Relaxed structures from a DFT study of Sb on N's site at the inversion domain boundary of the type IDB* on (10-10) in InN (P63mc)

They can include metastable forms and reference structures, such as a clean host or a free molecule. Learned potentials proposed many of the starting structures, and made any amorphous part.

A guest at one site (In144N143Sb), relaxed in r2SCAN:
288
Lattice="10.6427 0 0 0 11.4441 0 0 0 36.9844" pbc="T T T"
N 3.6 3.568 0.815
N 10.581 3.568 0.815
In 7.091 0.018 0.945
N 7.091 3.554 0.95
In 0.018 5.743 0.95
In 3.521 5.743 0.95
N 3.594 9.292 0.914
N 7.091 9.286 0.948
N 10.588 9.292 0.914
In 3.601 11.441 0.905
In 10.58 11.441 0.905
In 7.091 5.719 0.961
In 1.769 2.712 1.554
N 1.77 0.574 1.897
N 1.77 6.593 1.894
In 1.77 8.751 1.91
N 5.324 0.725 1.978
N 8.858 0.725 1.978
In 5.302 2.897 1.984
In 8.88 2.897 1.984
N 5.308 6.398 1.987
N 8.874 6.399 1.987
In 5.326 8.57 1.973
In 8.856 8.57 1.973
In 5.365 0.001 4.012
In 8.819 0.001 4.012
In 1.771 0.093 4.034
N 5.379 3.578 4.043
N 8.805 3.578 4.043
Sb 1.771 3.66 4
In 1.771 6.3 4.036
N 1.771 9.316 4.029
N 5.361 9.296 4.006
N 8.823 9.296 4.006
In 5.295 5.752 4.056
In 8.889 5.752 4.056
N 3.602 0.571 5.119
N 10.582 0.571 5.119
N 7.092 0.719 5.09
In 7.092 2.887 5.092
N 7.092 6.413 5.071
N 3.612 6.602 5.111
N 10.572 6.602 5.111
In 7.092 8.572 5.066
In 3.595 8.757 5.095
In 10.589 8.757 5.095
In 3.846 2.711 5.278
In 10.339 2.711 5.278
In 7.093 0.02 7.145
In 7.093 5.744 7.132
In 3.556 5.754 7.105
In 10.631 5.754 7.105
N 7.094 9.297 7.114
In 3.554 0.003 7.214
In 10.633 0.003 7.214
N 3.614 3.587 7.236
N 7.094 3.577 7.154
N 10.573 3.587 7.236
N 3.549 9.303 7.18
N 10.639 9.303 7.18
N 1.772 0.726 8.141
In 1.772 2.93 8.133
N 1.772 6.379 8.118
N 5.323 6.408 8.135
N 8.863 6.408 8.135
In 1.772 8.584 8.131
In 5.334 8.607 8.137
In 8.853 8.607 8.137
N 5.337 0.707 8.164
N 8.85 0.707 8.164
In 5.365 2.921 8.239
In 8.822 2.921 8.239
In 5.329 0.644 10.325
In 8.863 0.644 10.325
In 1.774 0.684 10.303
N 1.774 2.886 10.301
In 1.774 6.361 10.284
In 5.323 6.38 10.295
In 8.869 6.38 10.295
N 1.774 8.568 10.29
N 5.325 8.588 10.297
N 8.867 8.588 10.297
N 5.337 2.848 10.375
N 8.855 2.848 10.375
In 0.005 3.545 11.304
In 3.545 3.545 11.304
N -0.001 5.706 11.295
N 3.549 5.706 11.295
N 7.096 5.712 11.304
In 0.007 9.258 11.277
In 3.542 9.258 11.277
In 7.096 9.251 11.295
N 0.01 11.423 11.298
N 3.539 11.423 11.298
N 7.096 11.412 11.323
In 7.096 3.55 11.352
In 0.004 0.685 13.348
In 3.548 0.685 13.348
In 0.003 6.412 13.342
In 3.549 6.412 13.342
N 0.003 8.577 13.335
N 3.549 8.577 13.335
N 7.097 8.574 13.35
In 7.097 0.685 13.364
N 7.097 2.849 13.389
N 0.005 2.851 13.354
N 3.546 2.851 13.354
In 7.097 6.411 13.354
In 1.776 3.545 14.368
In 5.315 3.544 14.376
In 8.879 3.544 14.376
N 1.776 5.715 14.356
N 5.32 5.714 14.359
N 8.875 5.714 14.359
In 1.776 9.265 14.354
In 5.32 9.265 14.358
In 8.874 9.265 14.358
N 1.776 11.434 14.362
N 5.319 11.434 14.365
N 8.876 11.434 14.365
In 1.777 0.685 16.407
In 5.322 0.685 16.41
In 8.874 0.685 16.41
N 1.777 2.854 16.413
N 5.321 2.853 16.419
N 8.875 2.853 16.419
In 1.777 6.408 16.403
In 5.323 6.408 16.406
In 8.873 6.408 16.406
N 1.777 8.577 16.402
N 5.323 8.576 16.405
N 8.873 8.576 16.405
In 0.005 3.547 17.431
In 3.548 3.547 17.431
In 7.098 3.547 17.428
N 0.004 5.716 17.423
N 3.549 5.716 17.423
N 7.098 5.716 17.421
In 0.004 9.268 17.423
In 3.549 9.268 17.423
In 7.098 9.268 17.421
N 0.005 11.436 17.426
N 3.549 11.436 17.426
N 7.098 11.437 17.424
In 0.003 0.686 19.47
In 3.55 0.686 19.47
In 7.098 0.686 19.469
N 0.004 2.855 19.474
N 3.55 2.855 19.474
N 7.098 2.855 19.472
In 0.003 6.409 19.468
In 3.55 6.409 19.468
In 7.098 6.409 19.467
N 0.003 8.578 19.468
N 3.55 8.578 19.468
N 7.098 8.577 19.467
In 1.777 3.549 20.488
In 5.324 3.549 20.487
In 8.872 3.549 20.487
N 1.777 5.718 20.486
N 5.324 5.717 20.485
N 8.872 5.717 20.485
In 1.777 9.271 20.485
In 5.324 9.271 20.484
In 8.872 9.271 20.484
N 1.777 11.439 20.487
N 5.324 11.439 20.486
N 8.872 11.439 20.486
In 1.776 0.686 22.533
In 5.323 0.687 22.533
In 8.871 0.687 22.533
N 1.776 2.855 22.532
N 5.323 2.856 22.531
N 8.871 2.856 22.531
In 1.776 6.409 22.532
In 5.323 6.409 22.532
In 8.871 6.409 22.532
N 1.776 8.578 22.531
N 5.323 8.578 22.53
N 8.871 8.578 22.53
In 0.002 3.554 23.54
In 3.549 3.554 23.54
In 7.097 3.554 23.539
N 0.002 5.719 23.547
N 3.549 5.719 23.547
N 7.097 5.719 23.547
In 0.002 9.276 23.541
In 3.549 9.276 23.541
In 7.097 9.276 23.541
N 0.002 11.441 23.548
N 3.549 11.441 23.548
N 7.097 11.441 23.548
In 0.001 0.685 25.601
In 3.547 0.685 25.601
In 7.096 0.685 25.601
N 0.002 2.848 25.585
N 3.546 2.848 25.584
N 7.096 2.848 25.585
In 0.002 6.409 25.6
In 3.547 6.409 25.6
In 7.096 6.409 25.599
N 0.002 8.571 25.587
N 3.547 8.571 25.587
N 7.096 8.572 25.587
N 1.774 0.009 26.588
N 5.321 0.008 26.585
N 8.87 0.008 26.585
In 1.774 3.528 26.579
In 5.32 3.529 26.573
In 8.871 3.529 26.573
N 1.774 5.733 26.588
N 5.322 5.734 26.584
N 8.87 5.734 26.584
In 1.774 9.247 26.584
In 5.321 9.246 26.581
In 8.87 9.246 26.581
In 1.772 0.028 28.746
In 5.317 0.027 28.742
In 8.87 0.027 28.742
N 1.772 3.546 28.736
N 5.316 3.545 28.728
N 8.871 3.545 28.728
In 1.772 5.751 28.747
In 5.318 5.751 28.742
In 8.868 5.751 28.742
N 1.772 9.266 28.743
N 5.317 9.266 28.74
N 8.869 9.266 28.74
N 3.546 0.705 29.74
N 7.093 0.704 29.731
N 10.641 0.705 29.74
In 3.546 2.868 29.717
In 7.093 2.867 29.699
In 10.64 2.868 29.717
N 3.547 6.427 29.742
N 7.093 6.428 29.734
N 10.64 6.427 29.742
In 3.545 8.59 29.729
In 7.093 8.59 29.721
In 10.641 8.59 29.729
N 7.092 3.564 31.74
In 3.545 -0.001 31.787
In 10.639 -0.001 31.787
N 3.548 3.558 31.769
N 10.636 3.558 31.769
In 3.546 5.724 31.791
In 7.092 5.727 31.782
In 10.638 5.724 31.791
N 3.544 9.278 31.784
N 7.092 9.277 31.774
N 10.64 9.278 31.784
In 7.092 11.441 31.775
N 1.771 0.696 32.799
N 5.323 0.697 32.792
N 8.861 0.697 32.792
In 1.77 2.866 32.773
In 5.334 2.868 32.764
In 8.849 2.868 32.764
N 1.771 6.421 32.802
N 5.322 6.422 32.802
N 8.862 6.422 32.802
In 1.77 8.591 32.803
In 5.321 8.589 32.797
In 8.862 8.589 32.797
In 1.77 0.005 34.849
In 5.328 0.001 34.837
In 8.854 0.001 34.837
N 1.77 3.558 34.818
N 5.361 3.57 34.796
N 8.82 3.57 34.796
N 5.324 9.278 34.844
N 8.857 9.278 34.844
In 1.77 5.729 34.85
In 5.327 5.736 34.853
In 8.855 5.736 34.853
N 1.77 9.28 34.856
N 3.553 0.707 35.849
N 10.629 0.707 35.849
In 3.588 2.877 35.769
In 10.594 2.877 35.769
N 7.091 0.698 35.878
In 7.091 2.872 35.882
N 3.547 6.415 35.871
N 7.091 6.423 35.896
N 10.635 6.415 35.871
In 3.551 8.58 35.861
In 7.091 8.593 35.884
In 10.631 8.58 35.861

A guest at one site (In144N143Sb), relaxed in r2SCAN:
288
Lattice="10.6427 0 0 0 11.4441 0 0 0 36.9844" pbc="T T T"
In 3.852 11.293 0.747
In 10.347 11.294 0.747
In 7.099 0.018 0.93
N 3.619 3.726 0.911
N 10.579 3.726 0.911
In 3.601 5.882 0.924
In 10.597 5.882 0.924
N 3.608 9.149 0.909
N 10.59 9.15 0.91
N 7.099 9.291 0.938
N 7.099 3.539 0.95
In 7.099 5.701 0.952
N 5.388 0.705 1.986
N 8.811 0.705 1.986
Sb 1.778 0.783 2.038
In 5.303 2.877 1.97
In 8.895 2.878 1.97
In 1.778 3.423 1.989
N 1.778 6.441 1.998
N 5.367 6.421 2.019
N 8.831 6.421 2.019
In 5.37 8.57 2.014
In 8.828 8.57 2.014
In 1.778 8.663 1.996
In 5.308 0.026 4.045
In 8.887 0.026 4.046
N 5.314 3.527 4.039
N 8.881 3.527 4.039
N 5.33 9.297 4.046
N 8.865 9.297 4.046
N 1.776 3.72 4.132
In 5.333 5.699 4.054
In 8.863 5.699 4.054
In 1.776 5.877 4.118
N 1.776 9.149 4.131
In 1.776 11.287 4.487
N 7.098 0.681 5.076
In 7.097 2.844 5.06
In 0.024 2.868 5.071
In 3.528 2.867 5.071
N 3.6 6.418 5.113
N 7.097 6.412 5.079
N 10.595 6.418 5.113
In 3.608 8.564 5.113
In 7.097 8.585 5.071
In 10.587 8.564 5.113
N 3.609 0.696 5.218
N 10.586 0.696 5.218
In 7.096 0.003 7.134
N 3.552 3.552 7.137
N 7.096 3.559 7.111
N 10.639 3.552 7.137
In 7.096 5.724 7.136
N 7.096 9.28 7.121
In 3.556 5.712 7.16
In 10.636 5.712 7.16
N 3.559 9.29 7.153
N 10.633 9.29 7.153
In 3.593 0.009 7.256
In 10.599 0.009 7.256
In 1.774 2.884 8.135
In 5.332 2.888 8.134
In 8.86 2.888 8.134
N 1.775 6.401 8.132
N 5.33 6.396 8.144
N 8.862 6.396 8.144
In 1.774 8.606 8.128
In 5.334 8.6 8.141
In 8.858 8.6 8.141
N 1.775 0.674 8.171
N 5.368 0.686 8.19
N 8.823 0.686 8.19
In 1.772 0.679 10.328
In 5.335 0.684 10.336
In 8.851 0.684 10.336
N 1.772 2.883 10.297
N 5.322 2.889 10.298
N 8.864 2.889 10.298
In 1.772 6.392 10.295
In 5.322 6.386 10.303
In 8.864 6.386 10.303
N 1.772 8.598 10.289
N 5.323 8.593 10.298
N 8.863 8.593 10.298
In 3.545 3.557 11.284
In 7.093 3.559 11.292
In 10.641 3.557 11.284
N 0 5.72 11.296
N 3.544 5.72 11.296
N 7.093 5.719 11.306
In 3.546 9.274 11.277
In 7.093 9.271 11.29
In 10.64 9.274 11.277
N 3.55 11.439 11.307
N 7.093 11.433 11.334
N 10.636 11.439 11.306
N 3.544 2.865 13.337
N 7.092 2.866 13.344
N 10.639 2.865 13.337
In 3.544 6.423 13.342
In 10.64 6.423 13.342
N 3.544 8.589 13.333
N 7.092 8.586 13.343
N 10.639 8.589 13.333
In 3.545 0.699 13.353
In 7.092 0.7 13.37
In 10.639 0.699 13.352
In 7.092 6.423 13.351
N 1.771 0.002 14.359
N 5.315 0.001 14.367
N 8.869 0.001 14.367
In 1.77 3.556 14.353
In 5.316 3.556 14.356
In 8.867 3.556 14.356
N 1.771 5.725 14.354
N 5.316 5.725 14.356
N 8.868 5.725 14.356
In 1.77 9.277 14.351
In 5.316 9.276 14.355
In 8.868 9.276 14.355
In 1.77 0.695 16.404
In 5.316 0.695 16.41
In 8.867 0.696 16.41
N 1.77 2.864 16.4
N 5.317 2.864 16.403
N 8.866 2.864 16.403
In 1.77 6.417 16.4
In 5.317 6.417 16.402
In 8.866 6.417 16.402
N 1.77 8.585 16.398
N 5.317 8.585 16.401
N 8.866 8.585 16.401
N 3.542 0.001 17.421
N 7.092 0.001 17.421
N 10.641 0.001 17.422
In 3.543 3.555 17.419
In 7.092 3.555 17.419
In 10.64 3.555 17.419
N 3.543 5.724 17.418
N 7.092 5.724 17.418
N 10.64 5.724 17.418
In 3.543 9.276 17.418
In 7.092 9.276 17.418
In 10.64 9.276 17.418
In 3.544 0.693 19.465
In 7.092 0.693 19.465
In 10.64 0.693 19.465
N 3.544 2.862 19.464
N 7.092 2.862 19.464
N 10.64 2.862 19.464
In 3.544 6.415 19.464
In 7.092 6.415 19.464
In 10.64 6.415 19.464
N 3.544 8.583 19.463
N 7.092 8.583 19.463
N 10.64 8.583 19.463
N 1.771 -0.001 20.48
N 5.318 0 20.48
N 8.866 0 20.48
In 1.771 3.554 20.481
In 5.318 3.554 20.481
In 8.866 3.554 20.481
N 1.771 5.722 20.48
N 5.318 5.722 20.481
N 8.866 5.722 20.481
In 1.771 9.276 20.479
In 5.318 9.276 20.479
In 8.866 9.276 20.479
In 1.772 0.69 22.524
In 5.319 0.69 22.526
In 8.867 0.69 22.526
N 1.772 2.86 22.526
N 5.319 2.859 22.527
N 8.867 2.859 22.527
In 1.772 6.412 22.527
In 5.319 6.412 22.528
In 8.867 6.412 22.528
N 1.772 8.581 22.523
N 5.319 8.581 22.524
N 8.867 8.581 22.524
N 7.093 -0.001 23.539
In 3.545 3.556 23.537
In 7.093 3.556 23.538
In 10.641 3.556 23.537
N 3.545 5.721 23.543
N 7.093 5.721 23.543
N 10.641 5.721 23.542
In 3.545 9.278 23.534
In 7.093 9.278 23.534
In 10.641 9.278 23.534
N 3.545 11.443 23.538
N 10.642 11.443 23.538
In 0.002 0.688 25.589
In 3.545 0.688 25.589
In 7.095 0.687 25.592
N 0.001 2.851 25.583
N 3.546 2.851 25.583
N 7.095 2.851 25.585
In 0.001 6.407 25.596
In 3.546 6.407 25.596
In 7.095 6.407 25.597
N 0.001 8.57 25.579
N 3.545 8.57 25.579
N 7.095 8.57 25.58
N 1.773 0.007 26.574
N 5.318 0.007 26.567
N 8.871 0.007 26.567
In 1.773 3.527 26.581
In 5.319 3.526 26.579
In 8.87 3.526 26.579
N 1.773 5.732 26.585
N 5.32 5.732 26.581
N 8.869 5.732 26.581
In 1.773 9.246 26.575
In 5.319 9.246 26.57
In 8.87 9.246 26.57
In 1.777 0.032 28.73
In 5.316 0.033 28.722
In 8.88 0.033 28.722
N 1.777 3.548 28.74
N 5.32 3.548 28.737
N 8.876 3.548 28.737
In 1.777 5.753 28.744
In 5.321 5.752 28.739
In 8.875 5.752 28.739
N 1.777 9.269 28.734
N 5.321 9.27 28.729
N 8.875 9.27 28.729
N 0.006 0.708 29.726
N 3.547 0.708 29.726
N 7.098 0.714 29.688
In 0.005 2.872 29.729
In 3.548 2.872 29.729
In 7.098 2.874 29.716
N 0.003 6.429 29.74
N 3.55 6.429 29.74
N 7.098 6.428 29.728
In 0.003 8.592 29.719
In 3.55 8.592 29.719
In 7.098 8.589 29.703
In 7.099 11.442 31.718
In 0.01 0.001 31.771
In 3.545 0.001 31.771
N 0.009 3.559 31.784
N 3.547 3.559 31.784
N 7.099 3.561 31.77
In 0.006 5.724 31.788
In 3.55 5.724 31.788
In 7.099 5.723 31.774
N 0.003 9.278 31.775
N 3.553 9.278 31.775
N 7.099 9.276 31.756
N 5.342 0.707 32.729
N 8.857 0.708 32.729
N 1.778 0.695 32.793
In 1.778 2.863 32.81
In 5.328 2.875 32.792
In 8.871 2.875 32.792
N 1.778 6.419 32.804
N 5.33 6.415 32.796
N 8.868 6.415 32.796
In 1.778 8.592 32.791
In 5.333 8.582 32.78
In 8.866 8.582 32.78
In 5.371 0.008 34.753
In 8.828 0.008 34.753
N 5.33 3.55 34.845
N 8.87 3.55 34.845
In 1.778 5.7 34.846
In 5.338 5.715 34.843
In 8.861 5.715 34.843
N 1.778 9.301 34.838
N 5.343 9.283 34.827
N 8.856 9.283 34.827
In 1.779 0.027 34.853
N 1.778 3.531 34.869
N 3.62 0.703 35.771
N 10.58 0.703 35.771
N 0.002 6.424 35.828
N 3.555 6.423 35.828
In -0.001 8.572 35.81
In 3.558 8.572 35.81
N 7.1 0.693 35.854
In 3.563 2.879 35.906
In 7.1 2.867 35.879
In 10.637 2.879 35.906
N 7.1 6.413 35.89
In 7.1 8.584 35.878

A guest at one site (In144N143Sb), relaxed in r2SCAN:
288
Lattice="10.6427 0 0 0 11.4441 0 0 0 36.9844" pbc="T T T"
Sb 0.004 3.645 0.921
N 3.594 9.281 0.935
N 7.057 9.281 0.935
In 3.597 11.43 0.938
In 7.054 11.43 0.938
In 0.004 0.08 0.958
N 3.615 3.565 0.968
N 7.037 3.565 0.968
In 3.53 5.738 0.984
In 7.122 5.738 0.984
In 0.004 6.285 0.964
N 0.004 9.302 0.958
N 1.835 0.564 2.044
N 8.816 0.564 2.044
N 5.326 0.706 2.016
In 5.326 2.877 2.024
N 5.326 6.399 2.003
N 1.846 6.586 2.042
N 8.806 6.586 2.042
In 5.326 8.56 2.002
In 1.828 8.742 2.029
In 8.824 8.742 2.029
In 2.079 2.707 2.207
In 8.572 2.707 2.207
In 1.789 5.74 4.032
In 8.863 5.74 4.032
N 5.326 9.274 4.049
In 5.326 0.001 4.062
N 5.326 3.553 4.086
In 5.326 5.727 4.06
N 1.781 9.284 4.111
N 8.87 9.284 4.111
In 1.784 11.433 4.13
In 8.867 11.433 4.13
N 1.847 3.563 4.168
N 8.805 3.563 4.168
N 0.004 0.716 5.1
N 3.57 0.697 5.113
N 7.082 0.697 5.113
In 0.004 2.882 5.078
N 0.004 6.389 5.067
N 3.556 6.409 5.091
N 7.096 6.409 5.091
In 0.004 8.556 5.086
In 3.564 8.571 5.09
In 7.087 8.571 5.09
In 3.598 2.863 5.181
In 7.054 2.863 5.181
N 0.004 3.561 7.139
In 0.004 5.723 7.132
In 3.553 5.736 7.15
In 7.098 5.736 7.15
N 0.004 9.287 7.128
N 3.557 9.282 7.137
N 7.095 9.282 7.137
In 0.004 0.009 7.154
In 3.56 0 7.167
In 7.091 0 7.167
N 3.567 3.576 7.206
N 7.084 3.576 7.206
N 1.78 0.68 8.14
N 8.872 0.681 8.14
In 1.771 2.889 8.146
In 8.881 2.889 8.146
N 1.772 6.406 8.127
N 5.326 6.409 8.141
N 8.879 6.406 8.127
In 1.776 8.61 8.128
In 5.326 8.609 8.142
In 8.875 8.61 8.128
N 5.326 0.682 8.162
In 5.326 2.892 8.201
In 5.326 0.645 10.32
In 1.778 0.656 10.3
In 8.874 0.656 10.3
N 5.326 2.848 10.345
N 1.776 2.86 10.304
N 8.876 2.86 10.304
In 1.776 6.379 10.287
In 5.326 6.379 10.299
In 8.875 6.379 10.287
N 1.778 8.585 10.287
N 5.326 8.586 10.3
N 8.874 8.585 10.287
In 0.004 3.54 11.287
In 3.545 3.541 11.295
In 7.107 3.541 11.295
N 0.004 5.704 11.288
N 3.548 5.704 11.29
N 7.103 5.704 11.29
In 0.004 9.26 11.276
In 3.548 9.257 11.282
In 7.103 9.257 11.282
N 0.004 11.423 11.294
N 3.545 11.419 11.302
N 7.106 11.419 11.302
In 0.004 0.685 13.34
In 3.55 0.685 13.346
In 7.102 0.685 13.346
N 0.004 2.851 13.339
N 3.549 2.85 13.345
N 7.103 2.85 13.345
In 0.004 6.408 13.336
In 3.551 6.407 13.339
In 7.101 6.407 13.339
N 0.004 8.573 13.33
N 3.551 8.572 13.335
N 7.101 8.572 13.335
N 1.777 5.711 14.35
N 5.326 5.711 14.348
N 8.875 5.711 14.35
In 1.777 9.263 14.349
In 5.326 9.263 14.348
In 8.875 9.263 14.349
In 1.776 3.542 14.356
In 5.326 3.541 14.353
In 8.876 3.542 14.356
N 1.776 11.432 14.354
N 5.326 11.432 14.352
N 8.875 11.432 14.354
In 1.778 0.682 16.399
In 5.326 0.682 16.398
In 8.874 0.682 16.399
N 1.777 2.851 16.401
N 5.326 2.851 16.399
N 8.874 2.851 16.401
In 1.778 6.405 16.395
In 5.326 6.405 16.394
In 8.874 6.405 16.395
N 1.778 8.573 16.396
N 5.326 8.573 16.395
N 8.874 8.573 16.396
In 0.004 3.544 17.416
In 3.552 3.544 17.414
In 7.1 3.544 17.414
N 0.004 5.713 17.412
N 3.552 5.713 17.412
N 7.1 5.713 17.412
In 0.004 9.266 17.413
In 3.552 9.265 17.413
In 7.1 9.265 17.413
N 0.004 11.434 17.415
N 3.552 11.434 17.414
N 7.1 11.434 17.414
In 0.005 0.683 19.459
In 3.552 0.683 19.459
In 7.1 0.683 19.459
N 0.005 2.851 19.459
N 3.552 2.852 19.458
N 7.1 2.852 19.458
In 0.005 6.406 19.457
In 3.552 6.406 19.457
In 7.1 6.406 19.457
N 0.005 8.574 19.458
N 3.552 8.574 19.458
N 7.1 8.574 19.458
In 1.778 3.546 20.473
In 5.326 3.546 20.473
In 8.874 3.546 20.473
N 1.778 5.714 20.474
N 5.326 5.714 20.474
N 8.874 5.714 20.474
In 1.778 9.267 20.475
In 5.326 9.267 20.474
In 8.874 9.267 20.475
N 1.778 11.436 20.476
N 5.326 11.436 20.476
N 8.873 11.436 20.476
In 1.777 0.683 22.522
In 5.326 0.683 22.522
In 8.874 0.683 22.522
N 1.776 2.852 22.517
N 5.326 2.853 22.517
N 8.875 2.852 22.517
In 1.777 6.406 22.521
In 5.326 6.406 22.521
In 8.875 6.406 22.521
N 1.777 8.575 22.52
N 5.326 8.575 22.521
N 8.875 8.575 22.52
In 0.005 3.55 23.529
In 3.55 3.55 23.523
In 7.102 3.55 23.523
N 0.005 5.716 23.539
N 3.551 5.716 23.535
N 7.101 5.716 23.535
In 0.005 9.273 23.533
In 3.551 9.273 23.529
In 7.101 9.273 23.53
N 0.005 11.438 23.54
N 3.551 11.438 23.537
N 7.1 11.438 23.537
In 0.005 0.682 25.594
In 3.551 0.681 25.59
In 7.101 0.681 25.59
N 0.005 2.845 25.574
N 3.549 2.844 25.566
N 7.103 2.844 25.566
In 0.005 6.405 25.593
In 3.549 6.407 25.588
In 7.102 6.407 25.588
N 0.004 8.568 25.579
N 3.549 8.569 25.575
N 7.103 8.569 25.575
In 5.326 3.53 26.544
N 1.778 0.004 26.58
N 5.326 0.002 26.57
N 8.873 0.004 26.58
In 1.779 3.526 26.564
In 8.873 3.526 26.564
N 1.779 5.731 26.579
N 5.326 5.735 26.569
N 8.873 5.731 26.579
In 1.778 9.242 26.576
In 5.326 9.239 26.567
In 8.874 9.242 26.576
In 1.778 0.019 28.739
In 5.326 0.016 28.727
In 8.873 0.019 28.739
N 1.782 3.537 28.72
N 5.326 3.54 28.692
N 8.87 3.537 28.72
In 1.78 5.744 28.739
In 5.326 5.744 28.728
In 8.872 5.744 28.739
N 1.778 9.259 28.735
N 5.326 9.256 28.725
N 8.873 9.259 28.735
N 0.005 0.695 29.734
N 3.557 0.696 29.727
N 7.095 0.696 29.727
In 0.004 2.859 29.693
In 3.567 2.859 29.684
In 7.084 2.859 29.684
N 0.005 6.42 29.734
N 3.556 6.419 29.734
N 7.096 6.419 29.734
In 0.004 8.583 29.724
In 3.555 8.581 29.717
In 7.096 8.581 29.717
N 0.004 3.547 31.745
N 3.597 3.56 31.723
N 7.055 3.56 31.723
In 0.004 5.715 31.784
In 3.562 5.722 31.786
In 7.09 5.722 31.786
N 0.004 9.269 31.783
N 3.559 9.266 31.772
N 7.092 9.266 31.772
In 0.004 11.435 31.784
In 3.563 11.43 31.771
In 7.089 11.43 31.771
In 1.824 2.867 32.692
In 8.828 2.867 32.692
N 1.788 0.696 32.777
N 5.326 0.687 32.806
N 8.863 0.696 32.777
In 5.326 2.862 32.806
N 1.782 6.404 32.798
N 5.326 6.412 32.824
N 8.87 6.404 32.798
In 1.786 8.57 32.787
In 5.326 8.583 32.81
In 8.866 8.57 32.787
N 1.836 3.556 34.724
N 8.815 3.556 34.724
N 1.828 9.279 34.826
N 8.823 9.279 34.826
In 1.837 11.428 34.817
In 8.815 11.428 34.817
In 5.326 0.006 34.858
N 5.326 3.541 34.86
In 1.756 5.731 34.862
In 5.326 5.707 34.873
In 8.895 5.731 34.862
N 5.326 9.274 34.86
In 0.004 2.7 35.459
N 0.004 0.562 35.807
N 0.004 6.581 35.807
In 0.004 8.739 35.823
N 3.559 0.712 35.891
N 7.093 0.712 35.891
In 3.537 2.885 35.895
In 7.114 2.885 35.895
N 3.543 6.387 35.9
N 7.109 6.387 35.9
In 3.561 8.558 35.886
In 7.09 8.558 35.886
